Relaxed structures from a DFT study of these cases:
- HfCl4 adsorbed on a full inhibitor layer of trimethoxy(propyl)silane (bound by Si(nPr)(OMe)3 + H* → SiC5H13O2* + CH4O; 2.0 per nm²) on amorphous TiO2 with 4.1 OH per nm²
- the reaction O-H* + HfCl4 → O-HfCl3* + HCl at a full inhibitor layer of trimethoxy(propyl)silane (bound by Si(nPr)(OMe)3 + H* → SiC5H13O2* + CH4O; 2.0 per nm²) on amorphous TiO2 with 4.1 OH per nm²
- the reaction HfCl4 → HfCl4* (between the inhibitors) at a full inhibitor layer of trimethoxy(propyl)silane (bound by Si(nPr)(OMe)3 + H* → SiC5H13O2* + CH4O; 2.0 per nm²) on amorphous TiO2 with 4.1 OH per nm²
- the reaction O-[C5H13O2Si]* + HfCl4 → O-HfCl3* + [C5H13O2Si]Cl* at a full inhibitor layer of trimethoxy(propyl)silane (bound by Si(nPr)(OMe)3 + H* → SiC5H13O2* + CH4O; 2.0 per nm²) on amorphous TiO2 with 4.1 OH per nm²
- HfCl4 adsorbed on a full inhibitor layer of trimethoxy(propyl)silane (bound by Si(nPr)(OMe)3 + H* → SiC5H13O2* + CH4O; 2.0 per nm²), less one molecule per cell, on amorphous TiO2 with 4.1 OH per nm²
- the reaction O-H* + HfCl4 → O-HfCl3* + HCl at a full inhibitor layer of trimethoxy(propyl)silane (bound by Si(nPr)(OMe)3 + H* → SiC5H13O2* + CH4O; 2.0 per nm²), less one molecule per cell, on amorphous TiO2 with 4.1 OH per nm²
- the reaction O-[C5H13O2Si]* + HfCl4 → O-HfCl3* + [C5H13O2Si]Cl* at a full inhibitor layer of trimethoxy(propyl)silane (bound by Si(nPr)(OMe)3 + H* → SiC5H13O2* + CH4O; 2.0 per nm²), less one molecule per cell, on amorphous TiO2 with 4.1 OH per nm²

They can include metastable forms and reference structures, such as a clean host or a free molecule. Learned potentials proposed many of the starting structures, and made any amorphous part.

A slab (C10H30O79Si2Ti36), relaxed in r2SCAN+rVV10 with the first 47 atoms held:
157
Lattice="13 0 0 -6.5 11.2583 0 0 0 30" pbc="T T F"
O 7.145 3.862 6
O -3.152 5.491 6.403
O 4.19 3.112 6.476
O 3.922 0.177 6.751
Ti 8.773 4.061 6.781
O -2.293 8.465 6.923
O 9.6 2.466 7.042
Ti 5.65 3.967 7.07
Ti -2.344 6.75 7.475
Ti 3.905 1.723 7.724
O 5.365 5.664 7.66
Ti -2.189 10.043 7.885
O -0.652 6.258 7.987
Ti 9.406 1.253 8.396
O 8.118 4.448 8.43
O 4.618 8.38 8.356
O 4.009 11.092 8.418
O 5.609 2.754 8.466
O 7.615 0.843 8.588
O 2.293 1.978 8.579
O -0.467 9.516 8.633
O -3.709 9.711 8.83
Ti 5.281 6.845 9.042
O 4.681 0.531 9.054
O -3.212 6.684 9.059
O 7.301 7.459 9.077
O 1.489 4.777 9.332
O 6.505 10.214 9.357
Ti 4.756 9.804 9.48
Ti 6.247 1.338 9.596
Ti 8.244 5.801 9.605
Ti 0.101 5.889 9.558
Ti -5.105 9.102 9.731
O 9.809 2.031 9.945
O 3.756 6.204 9.909
Ti 1.299 1.832 10.098
Ti 0.307 9.35 10.187
O 2.165 9.78 10.227
O -0.526 1.768 10.281
O 6.402 5.481 10.282
O 0.693 7.411 10.531
Ti 2.87 4.807 10.566
O -1.097 5.112 10.661
O 4.293 3.589 10.766
O 5.373 8.192 10.752
O -0.17 11.157 10.923
O 1.778 0.325 10.963
O 6.782 2.571 11.063
Ti 10.989 1.417 11.202
O 8.891 5.045 11.159
O 1.815 3.076 11.343
O -1.382 8.987 11.289
O 4.388 10.708 11.303
Ti 5.811 4.256 11.44
O -4.37 8.716 11.399
Ti -2.46 4.95 11.829
Ti 2.647 10.129 11.969
O 10.687 3.06 12.127
O 1.971 5.524 12.096
O 8.757 0.717 12.152
Ti 1.511 7.294 12.291
Ti -2.852 8.565 12.324
O 4.712 5.586 12.381
Ti 5.075 7.502 12.37
O 3.116 8.132 12.352
O 0.915 9.354 12.421
O -2.43 6.762 12.53
Ti -0.773 10.43 12.611
Ti 2.1 0.05 12.73
Ti 7.445 1.843 12.675
O -2.723 10.585 12.752
O 6.825 7.029 12.95
O 11.871 1.19 13.084
Ti 1.849 3.354 13.206
O 6.349 3.87 13.312
O -5.732 10.276 13.372
O 6.235 0.752 13.46
O 2.029 1.601 13.616
O 5.362 8.888 13.612
O -2.237 4.746 13.776
O 0.439 6.839 13.818
Ti -1.467 2.992 13.859
O 0.239 3.716 13.917
H 0.172 5.907 13.893
Ti 5.316 10.776 13.916
O -3.782 8.172 14.046
Ti 7.303 8.374 14.022
O -1.138 9.193 14.018
O 8.392 2.583 14.115
O 3.456 10.53 14.09
O 3.269 3.932 14.184
Ti 4.775 4.896 14.195
Ti -2.944 6.424 14.42
O 4.308 6.594 14.693
H 7.09 0.332 14.997
O 8.527 5.581 15.016
Ti 7.497 4.123 15.061
Ti -0.327 8.202 15.235
O 1.484 8.738 15.206
O 10.792 2.445 15.378
O -1.64 6.854 15.533
O 7.848 0.301 15.608
O 5.903 11.141 15.587
O 5.873 4.615 15.689
O 6.781 7.929 15.686
Ti 9.077 1.832 15.771
Ti 2.638 9.96 15.762
H 0.703 2.484 15.938
O -4.588 10.54 15.86
H -2.532 10.673 15.975
Ti 5.038 7.526 16.092
H 3.106 2.027 16.281
O 4.07 9.002 16.379
O 8.174 3.151 16.532
H -3.227 9.118 16.459
C -3.36 10.198 16.504
Si 0.702 0.12 16.581
H 10.874 0.37 16.736
H 2.282 4.387 16.686
O 9.905 0.391 16.797
C 1.02 1.925 16.822
O -0.568 9.052 16.854
C 2.478 2.277 17.143
H 5.695 0.833 17.509
C 2.653 3.749 17.492
H 0.367 2.259 17.638
H 5.316 5.681 17.563
O 4.944 6.571 17.632
H -3.348 10.516 17.551
H 3.703 3.997 17.657
O 1.806 9.64 17.805
H -0.103 6.384 17.949
H 7.499 8.817 17.914
H 2.839 1.664 17.977
O -6.103 10.813 18.076
H 7.266 1.006 18.246
H 1.612 6.79 18.246
Si 0.202 9.335 18.241
H 2.102 4.001 18.402
C 6.207 0.857 18.477
H 5.836 9.081 18.475
C 6.859 9.462 18.52
C 0.613 6.748 18.694
H 3.481 10.395 18.741
H 5.856 2.976 18.751
H 3.258 8.63 18.896
C 2.759 9.599 18.895
O 0.214 8.019 19.201
C -0.472 10.769 19.19
C 5.705 2.039 19.293
H -1.533 10.58 19.393
H 4.639 1.944 19.517
H 0.636 6.046 19.526
H 7.195 9.436 19.557
H 2.244 9.747 19.846
H 6.238 2.111 20.244
H 0.011 10.799 20.174

A slab (C10H30O79Si2Ti36), relaxed in r2SCAN+rVV10 with the first 47 atoms held:
157
Lattice="13 0 0 -6.5 11.2583 0 0 0 30" pbc="T T F"
O 7.145 3.862 6
O -3.152 5.491 6.403
O 4.19 3.112 6.476
O 3.922 0.177 6.751
Ti 8.773 4.061 6.781
O -2.293 8.465 6.923
O 9.6 2.466 7.042
Ti 5.65 3.967 7.07
Ti -2.344 6.75 7.475
Ti 3.905 1.723 7.724
O 5.365 5.664 7.66
Ti -2.189 10.043 7.885
O -0.652 6.258 7.987
Ti 9.406 1.253 8.396
O 8.118 4.448 8.43
O 4.618 8.38 8.356
O 4.009 11.092 8.418
O 5.609 2.754 8.466
O 7.615 0.843 8.588
O 2.293 1.978 8.579
O -0.467 9.516 8.633
O -3.709 9.711 8.83
Ti 5.281 6.845 9.042
O 4.681 0.531 9.054
O -3.212 6.684 9.059
O 7.301 7.459 9.077
O 1.489 4.777 9.332
O 6.505 10.214 9.357
Ti 4.756 9.804 9.48
Ti 6.247 1.338 9.596
Ti 8.244 5.801 9.605
Ti 0.101 5.889 9.558
Ti -5.105 9.102 9.731
O 9.809 2.031 9.945
O 3.756 6.204 9.909
Ti 1.299 1.832 10.098
Ti 0.307 9.35 10.187
O 2.165 9.78 10.227
O -0.526 1.768 10.281
O 6.402 5.481 10.282
O 0.693 7.411 10.531
Ti 2.87 4.807 10.566
O -1.097 5.112 10.661
O 4.293 3.589 10.766
O 5.373 8.192 10.752
O -0.17 11.157 10.923
O 1.778 0.325 10.963
O 6.782 2.572 11.07
Ti 10.991 1.416 11.2
O 8.897 5.037 11.155
O 1.807 3.084 11.342
O -1.385 8.983 11.264
O 4.376 10.716 11.278
Ti 5.805 4.265 11.448
O -4.382 8.752 11.424
Ti -2.456 4.944 11.831
Ti 2.659 10.123 11.957
O 10.695 3.049 12.139
O 1.968 5.524 12.1
O 8.767 0.707 12.172
Ti 1.515 7.3 12.293
Ti -2.833 8.571 12.324
O 4.696 5.601 12.374
Ti 5.087 7.522 12.377
O 3.122 8.147 12.372
O 0.92 9.353 12.418
O -2.439 6.76 12.52
Ti -0.758 10.435 12.605
Ti 2.145 0.08 12.73
Ti 7.459 1.848 12.676
O -2.693 10.607 12.728
O 6.811 7.016 12.959
O 11.902 1.176 13.092
Ti 1.877 3.393 13.209
O 6.341 3.895 13.315
O 6.25 0.749 13.46
O 5.446 8.991 13.509
O 2.162 1.646 13.589
O -5.558 10.332 13.618
O -2.209 4.747 13.777
O 0.472 6.863 13.832
Ti -1.452 2.986 13.867
O 0.261 3.68 13.935
H 0.207 5.932 13.92
Ti 7.327 8.38 14.006
O -1.172 9.141 13.951
Ti 5.343 10.82 14.009
O 8.386 2.595 14.115
O -3.767 8.168 14.053
O 3.258 4.027 14.22
Ti 4.787 4.953 14.201
O 3.492 10.56 14.177
Ti -2.925 6.423 14.42
O 4.389 6.683 14.686
H 7.121 0.362 14.92
O 8.537 5.594 15.004
Ti 7.502 4.138 15.052
Ti -0.357 8.238 15.239
O 1.437 8.811 15.257
O 10.796 2.438 15.382
O -1.619 6.846 15.535
O 7.826 0.338 15.593
O 5.88 4.628 15.69
O 6.786 8.025 15.679
O 5.916 11.217 15.655
Ti 9.081 1.844 15.799
Ti 2.628 10.009 15.821
H 1.941 1.806 15.968
Ti 5.062 7.581 16.14
H -3.947 9.453 16.169
H 0.503 2.691 16.402
O 8.187 3.185 16.531
O 4.037 9.021 16.457
H -3.393 11.05 16.726
C 1.203 1.931 16.767
O -0.741 9.139 16.793
O 9.761 0.429 16.914
Si 0.286 0.342 16.984
C -3.921 10.136 17.02
H 3.538 3.465 17.06
H 5.751 0.764 17.247
H 10.646 0.43 17.348
H 2.125 4.481 17.333
H 5.357 5.665 17.528
O -5.233 10.41 17.492
O 5.005 6.562 17.629
C 2.736 3.687 17.769
H -3.364 9.655 17.823
O 1.624 9.721 17.841
C 1.897 2.442 18.038
Si -0.035 9.843 18.061
C 5.883 0.335 18.247
O 12.124 0.456 18.151
H 6.047 3.101 18.227
H 2.538 1.656 18.456
H 7.764 1.319 18.62
H 4.879 0.295 18.691
H 3.191 4.077 18.682
H 3.396 9.181 18.728
H 1.144 2.662 18.802
H -1.946 7.809 18.962
C 2.495 9.729 18.994
C 6.775 1.257 19.085
C 6.19 2.657 19.215
H 2.748 10.758 19.25
O -0.293 8.982 19.426
C 12.301 0.049 19.506
H 5.819 10.218 19.578
H 5.219 2.628 19.716
H 6.847 3.318 19.784
C -1.553 8.427 19.774
H 1.994 9.241 19.828
H 0.233 0.446 19.912
H -2.281 9.211 20.01
H 11.465 0.442 20.085
H 6.927 0.825 20.08
H -1.414 7.806 20.658

A slab (C10H30O79Si2Ti36), relaxed in r2SCAN+rVV10 with the first 47 atoms held:
157
Lattice="13 0 0 -6.5 11.2583 0 0 0 30" pbc="T T F"
O 7.145 3.862 6
O -3.152 5.491 6.403
O 4.19 3.112 6.476
O 3.922 0.177 6.751
Ti 8.773 4.061 6.781
O -2.293 8.465 6.923
O 9.6 2.466 7.042
Ti 5.65 3.967 7.07
Ti -2.344 6.75 7.475
Ti 3.905 1.723 7.724
O 5.365 5.664 7.66
Ti -2.189 10.043 7.885
O -0.652 6.258 7.987
Ti 9.406 1.253 8.396
O 8.118 4.448 8.43
O 4.618 8.38 8.356
O 4.009 11.092 8.418
O 5.609 2.754 8.466
O 7.615 0.843 8.588
O 2.293 1.978 8.579
O -0.467 9.516 8.633
O -3.709 9.711 8.83
Ti 5.281 6.845 9.042
O 4.681 0.531 9.054
O -3.212 6.684 9.059
O 7.301 7.459 9.077
O 1.489 4.777 9.332
O 6.505 10.214 9.357
Ti 4.756 9.804 9.48
Ti 6.247 1.338 9.596
Ti 8.244 5.801 9.605
Ti 0.101 5.889 9.558
Ti -5.105 9.102 9.731
O 9.809 2.031 9.945
O 3.756 6.204 9.909
Ti 1.299 1.832 10.098
Ti 0.307 9.35 10.187
O 2.165 9.78 10.227
O -0.526 1.768 10.281
O 6.402 5.481 10.282
O 0.693 7.411 10.531
Ti 2.87 4.807 10.566
O -1.097 5.112 10.661
O 4.293 3.589 10.766
O 5.373 8.192 10.752
O -0.17 11.157 10.923
O 1.778 0.325 10.963
O 6.782 2.569 11.061
Ti 10.988 1.415 11.202
O 8.89 5.045 11.159
O 1.815 3.073 11.349
O -1.386 8.989 11.283
O 4.388 10.706 11.303
Ti 5.812 4.256 11.438
O -4.362 8.732 11.399
Ti -2.46 4.949 11.828
Ti 2.646 10.128 11.966
O 10.688 3.058 12.125
O 1.979 5.527 12.095
O 8.759 0.717 12.151
Ti 1.516 7.295 12.291
Ti -2.849 8.565 12.33
O 4.727 5.595 12.384
Ti 5.086 7.513 12.38
O 3.119 8.139 12.356
O 0.915 9.354 12.419
O -2.433 6.761 12.529
Ti -0.772 10.425 12.609
Ti 2.096 0.033 12.723
Ti 7.443 1.84 12.674
O -2.721 10.585 12.759
O 6.832 7.058 12.966
O 11.871 1.186 13.081
Ti 1.855 3.331 13.215
O 6.351 3.864 13.309
O -5.74 10.274 13.383
O 6.242 0.743 13.464
O 2.036 1.578 13.617
O 5.351 8.893 13.641
O -2.229 4.745 13.774
O 0.448 6.838 13.819
Ti -1.463 2.989 13.855
O 0.247 3.698 13.928
H 0.188 5.904 13.896
Ti 5.31 10.781 13.928
O -1.152 9.166 13.995
O 8.389 2.575 14.117
O -3.789 8.165 14.053
Ti 7.298 8.383 14.074
O 3.449 10.547 14.107
O 3.275 3.918 14.187
Ti 4.773 4.894 14.194
Ti -2.942 6.422 14.418
O 4.285 6.586 14.693
H 7.095 0.343 14.995
O 8.529 5.577 15.008
Ti 7.497 4.122 15.055
Ti -0.336 8.201 15.234
O 1.464 8.758 15.205
O 10.792 2.441 15.371
O -1.64 6.845 15.538
O 7.828 0.313 15.637
O 5.894 11.163 15.6
O 5.874 4.615 15.683
O 6.743 7.88 15.713
Ti 9.08 1.834 15.774
Ti 2.631 9.967 15.771
O -4.686 10.338 15.887
H -2.628 10.514 15.867
H 0.849 2.413 15.962
Ti 4.998 7.499 16.111
O 4.039 8.989 16.399
O 8.183 3.16 16.529
C -3.417 10.094 16.494
Si 0.702 0.062 16.594
H 2.364 1.803 16.557
H -3.262 9.019 16.574
H 10.872 0.374 16.743
O 9.903 0.394 16.806
C 1.287 1.817 16.768
O -0.618 9.071 16.829
H 5.801 0.702 17.417
H -3.356 10.535 17.495
H -0.874 3.408 17.555
H 5.247 5.64 17.59
O 4.878 6.533 17.641
O 1.735 9.697 17.796
H 7.344 8.791 17.995
C 1.021 2.509 18.112
H 1.576 3.453 18.133
Si 0.075 9.774 18.104
O -6.158 10.816 18.097
C 6.004 0.249 18.394
H -1.033 1.865 18.397
C -0.455 2.792 18.354
H 6.247 3.012 18.36
H 5.679 9.15 18.497
C 6.718 9.479 18.567
H 7.935 1.182 18.661
H -0.651 7.012 18.746
H 3.22 8.696 18.827
H 5.042 0.199 18.917
H 1.416 1.897 18.927
C 2.657 9.625 18.908
H 3.332 10.476 18.853
C 6.969 1.147 19.177
C 6.428 2.562 19.339
H -0.608 3.316 19.3
H 1.019 7.23 19.326
C -0.027 7.502 19.499
O -0.204 8.915 19.462
H 7.023 9.459 19.614
H 2.103 9.643 19.846
H 5.486 2.557 19.892
H 7.133 3.202 19.873
H 7.165 0.711 20.163
H -0.321 7.152 20.487

A slab (C10Cl4H30HfO79Si2Ti36), relaxed in r2SCAN+rVV10 with the first 47 atoms held:
162
Lattice="13 0 0 -6.5 11.2583 0 0 0 30" pbc="T T F"
O 7.145 3.862 6
O -3.152 5.491 6.403
O 4.19 3.112 6.476
O 3.922 0.177 6.751
Ti 8.773 4.061 6.781
O -2.293 8.465 6.923
O 9.6 2.466 7.042
Ti 5.65 3.967 7.07
Ti -2.344 6.75 7.475
Ti 3.905 1.723 7.724
O 5.365 5.664 7.66
Ti -2.189 10.043 7.885
O -0.652 6.258 7.987
Ti 9.406 1.253 8.396
O 8.118 4.448 8.43
O 4.618 8.38 8.356
O 4.009 11.092 8.418
O 5.609 2.754 8.466
O 7.615 0.843 8.588
O 2.293 1.978 8.579
O -0.467 9.516 8.633
O -3.709 9.711 8.83
Ti 5.281 6.845 9.042
O 4.681 0.531 9.054
O -3.212 6.684 9.059
O 7.301 7.459 9.077
O 1.489 4.777 9.332
O 6.505 10.214 9.357
Ti 4.756 9.804 9.48
Ti 6.247 1.338 9.596
Ti 8.244 5.801 9.605
Ti 0.101 5.889 9.558
Ti -5.105 9.102 9.731
O 9.809 2.031 9.945
O 3.756 6.204 9.909
Ti 1.299 1.832 10.098
Ti 0.307 9.35 10.187
O 2.165 9.78 10.227
O -0.526 1.768 10.281
O 6.402 5.481 10.282
O 0.693 7.411 10.531
Ti 2.87 4.807 10.566
O -1.097 5.112 10.661
O 4.293 3.589 10.766
O 5.373 8.192 10.752
O -0.17 11.157 10.923
O 1.778 0.325 10.963
O 6.789 2.574 11.073
Ti 10.986 1.414 11.205
O 8.889 5.051 11.162
O -1.387 8.992 11.29
O 4.402 10.698 11.314
O 1.813 3.07 11.357
Ti 5.815 4.248 11.423
O -4.366 8.731 11.397
Ti -2.457 4.95 11.829
Ti 2.653 10.112 11.964
O 8.784 0.726 12.121
O 10.68 3.062 12.126
O 1.983 5.542 12.084
O 4.72 5.599 12.326
Ti 1.515 7.298 12.285
O 3.127 8.166 12.332
Ti -2.853 8.564 12.324
Ti 5.072 7.512 12.392
O 0.917 9.352 12.408
O -2.428 6.765 12.525
Ti -0.767 10.397 12.637
Ti 2.079 0.001 12.72
Ti 7.467 1.805 12.653
O -2.735 10.561 12.78
O 6.825 7.085 12.956
O 11.865 1.198 13.076
Ti 1.84 3.287 13.222
O 6.293 3.915 13.345
O -5.789 10.238 13.33
O 6.25 0.731 13.456
O 2.019 1.541 13.627
O -2.206 4.754 13.768
O 0.416 6.854 13.771
O 5.315 8.844 13.779
Ti -1.474 2.987 13.858
O 0.241 3.681 13.928
H 0.249 5.907 13.917
Ti 5.279 10.783 13.917
O -1.111 9.168 14.034
O 8.369 2.616 14.082
Ti 4.728 4.933 14.134
O -3.781 8.168 14.057
Ti 7.316 8.388 14.088
O 3.419 10.582 14.066
O 3.276 3.917 14.15
Ti -2.908 6.43 14.412
O 4.182 6.641 14.482
O 8.537 5.564 14.938
H 7.047 0.381 14.978
Ti 7.476 4.162 15.001
O 1.481 8.806 15.138
Ti -0.293 8.184 15.288
O 10.741 2.467 15.371
O 7.797 0.354 15.603
O -1.639 6.846 15.551
O 5.863 11.183 15.556
O 5.861 4.812 15.701
O 6.737 7.853 15.718
H -2.661 10.437 15.74
Ti 9.032 1.875 15.774
Ti 4.923 7.67 15.823
Ti 2.582 10.034 15.757
O -4.721 10.369 15.861
H 0.635 2.422 16.089
O 4.075 9.154 16.31
O 8.067 3.185 16.486
C -3.434 10.169 16.461
Si 0.639 0.044 16.604
H 2.203 1.866 16.589
H -3.318 9.118 16.729
O 9.813 0.457 16.846
C 1.139 1.808 16.843
Cl 1.33 6.008 16.786
H 10.781 0.443 16.879
O -0.58 9.074 16.859
H 2.585 6.358 16.957
O 4.428 6.564 17.213
H -3.309 10.783 17.359
Cl 4.438 2.86 17.453
H 6.358 0.745 17.717
H -1.002 3.343 17.766
O 1.809 9.539 17.769
Hf 5.377 5.012 17.871
H 7.466 8.751 17.964
O 6.723 10.703 18.052
C 0.902 2.416 18.234
Si 0.168 9.646 18.182
H 1.461 3.353 18.303
Cl 7.574 5.683 18.367
H 5.766 8.909 18.444
H 11.852 1.755 18.532
C -0.568 2.683 18.522
C 6.758 9.36 18.526
C 6.293 0.134 18.622
H -0.887 6.953 18.733
H 3.263 8.362 18.664
C 2.775 9.323 18.828
H 3.51 10.126 18.8
H 5.256 0.212 18.964
H 1.315 1.756 19.001
H 7.181 2.77 19.096
H 8.277 0.583 19.365
H -0.702 3.156 19.497
O -0.13 8.741 19.49
H 0.654 6.821 19.613
C -0.311 7.331 19.581
H 7.047 9.378 19.577
C 7.24 0.698 19.695
H 2.266 9.317 19.791
C 6.982 2.17 19.989
Cl 4.453 5.182 20.038
H 5.947 2.341 20.292
H -0.854 7.124 20.502
H 7.138 0.114 20.615
H 7.635 2.542 20.781

A slab (C10Cl3H29HfO79Si2Ti36), relaxed in r2SCAN+rVV10 with the first 47 atoms held:
160
Lattice="13 0 0 -6.5 11.2583 0 0 0 30" pbc="T T F"
O 7.145 3.862 6
O -3.152 5.491 6.403
O 4.19 3.112 6.476
O 3.922 0.177 6.751
Ti 8.773 4.061 6.781
O -2.293 8.465 6.923
O 9.6 2.466 7.042
Ti 5.65 3.967 7.07
Ti -2.344 6.75 7.475
Ti 3.905 1.723 7.724
O 5.365 5.664 7.66
Ti -2.189 10.043 7.885
O -0.652 6.258 7.987
Ti 9.406 1.253 8.396
O 8.118 4.448 8.43
O 4.618 8.38 8.356
O 4.009 11.092 8.418
O 5.609 2.754 8.466
O 7.615 0.843 8.588
O 2.293 1.978 8.579
O -0.467 9.516 8.633
O -3.709 9.711 8.83
Ti 5.281 6.845 9.042
O 4.681 0.531 9.054
O -3.212 6.684 9.059
O 7.301 7.459 9.077
O 1.489 4.777 9.332
O 6.505 10.214 9.357
Ti 4.756 9.804 9.48
Ti 6.247 1.338 9.596
Ti 8.244 5.801 9.605
Ti 0.101 5.889 9.558
Ti -5.105 9.102 9.731
O 9.809 2.031 9.945
O 3.756 6.204 9.909
Ti 1.299 1.832 10.098
Ti 0.307 9.35 10.187
O 2.165 9.78 10.227
O -0.526 1.768 10.281
O 6.402 5.481 10.282
O 0.693 7.411 10.531
Ti 2.87 4.807 10.566
O -1.097 5.112 10.661
O 4.293 3.589 10.766
O 5.373 8.192 10.752
O -0.17 11.157 10.923
O 1.778 0.325 10.963
O 6.782 2.575 11.077
Ti 10.989 1.411 11.202
O 8.887 5.053 11.164
O -1.388 8.99 11.282
O 4.394 10.701 11.305
O 1.815 3.073 11.35
Ti 5.81 4.254 11.433
O -4.368 8.711 11.394
Ti -2.459 4.949 11.827
Ti 2.652 10.111 11.969
O 8.771 0.714 12.128
O 10.677 3.059 12.123
O 1.971 5.53 12.087
Ti 1.509 7.295 12.292
O 3.116 8.142 12.339
Ti -2.852 8.563 12.321
O 4.703 5.588 12.35
Ti 5.077 7.512 12.384
O 0.913 9.35 12.413
O -2.418 6.764 12.527
Ti -0.777 10.418 12.618
Ti 2.09 0.037 12.728
Ti 7.459 1.806 12.659
O -2.732 10.575 12.755
O 6.821 7.05 12.959
O 11.867 1.195 13.074
Ti 1.84 3.332 13.215
O -5.754 10.264 13.348
O 6.301 3.909 13.354
O 6.238 0.737 13.458
O 2.034 1.587 13.621
O 5.345 8.879 13.67
O -2.22 4.748 13.767
O 0.441 6.83 13.814
Ti -1.478 2.982 13.853
O 0.231 3.699 13.914
H 0.175 5.897 13.887
Ti 5.291 10.78 13.918
O -3.782 8.162 14.048
O -1.139 9.184 14.015
O 8.374 2.596 14.086
Ti 7.31 8.385 14.054
O 3.428 10.56 14.07
O 3.259 3.959 14.18
Ti 4.742 4.933 14.156
Ti -2.919 6.427 14.412
O 4.244 6.64 14.564
H 7.033 0.352 15.03
Ti 7.49 4.138 15.014
O 8.543 5.551 14.969
Ti -0.316 8.199 15.241
O 1.488 8.742 15.164
O 10.746 2.446 15.363
O -1.627 6.842 15.532
O 7.806 0.313 15.622
O 5.889 11.165 15.565
O 5.881 4.78 15.731
O 6.764 7.886 15.696
Ti 9.04 1.835 15.77
Ti 2.607 9.98 15.759
O -4.651 10.446 15.841
H -2.594 10.623 15.763
H 0.576 2.451 16.037
Ti 4.977 7.577 15.969
O 4.091 9.088 16.307
H 2.186 1.958 16.481
O 8.094 3.156 16.487
C -3.365 10.278 16.452
Si 0.685 0.087 16.582
H -3.205 9.22 16.662
O 9.852 0.414 16.817
H 10.822 0.405 16.811
C 1.135 1.873 16.78
O -0.543 9.026 16.855
Cl 4.639 2.593 17.279
O 4.657 6.527 17.393
H -3.282 10.846 17.384
H -1.048 3.299 17.788
O 1.853 9.531 17.774
Hf 5.378 4.804 17.9
H 7.552 8.8 17.936
H 6.201 0.499 18.101
O -6.175 10.757 18.051
C 0.937 2.506 18.164
H 1.439 3.479 18.177
Si 0.222 9.429 18.227
H -0.254 6.501 18.263
C -0.53 2.686 18.531
H 5.863 8.968 18.455
C 6.86 9.412 18.517
H 11.957 1.722 18.589
Cl 7.519 5.294 18.688
H 3.386 8.451 18.662
H 1.447 6.761 18.753
C 2.837 9.376 18.831
H 3.513 10.229 18.8
H 1.439 1.901 18.924
C -0.333 11.033 18.924
C 0.401 6.885 19.052
H -1.391 10.956 19.202
O 0.101 8.251 19.338
H -0.64 3.171 19.503
H 7.172 9.423 19.561
H 6.704 2.421 19.729
H 8.04 0.355 19.844
H 2.335 9.333 19.796
Cl 4.146 4.748 19.913
H 0.231 6.307 19.96
C 6.979 0.312 20.111
C 6.524 1.703 20.533
H 5.455 1.723 20.756
H 0.398 10.877 20.954
H 7.064 2.053 21.414
